Relaxed surfaces of Sc3InN2 (P63/mmc)

Miller indices refer to the conventional cell with roughly a = 3.2 Å, c = 20.0 Å. A slab's termination, or an adsorbate's site, needn't be the most stable one. Unless it was free, the lattice is the bulk crystal's, which may come from another functional.

A (0001) slab with In beyond the crystal's formula (In3N4Sc6), relaxed in r2SCAN:
13
Lattice="3.2363 0 0 -1.6181 2.8027 0 0 0 34.9343" pbc="T T F"
In 0 0 7.424
Sc 1.618 0.934 9.979
N 0 1.868 11.131
Sc 0 0 12.455
N 1.618 0.934 13.801
Sc 0 1.868 14.932
In 0 0 17.467
Sc 0 1.868 20.003
N 1.618 0.934 21.133
Sc 0 0 22.48
N 0 1.868 23.803
Sc 1.618 0.934 24.955
In 0 0 27.51

A (0001) slab with N2Sc3 beyond the crystal's formula (In2N6Sc9), relaxed in r2SCAN:
17
Lattice="3.2363 0 0 -1.6181 2.8027 0 0 0 39.8846" pbc="T T F"
Sc 1.618 0.934 7.431
N 0 1.868 8.601
Sc 0 0 9.912
N 1.618 0.934 11.271
Sc 0 1.868 12.389
In 0 0 14.93
Sc 0 1.868 17.465
N 1.618 0.934 18.606
Sc 0 0 19.942
N 0 1.868 21.279
Sc 1.618 0.934 22.42
In 0 0 24.954
Sc 1.618 0.934 27.496
N 0 1.868 28.613
Sc 0 0 29.973
N 1.618 0.934 31.284
Sc 0 1.868 32.454
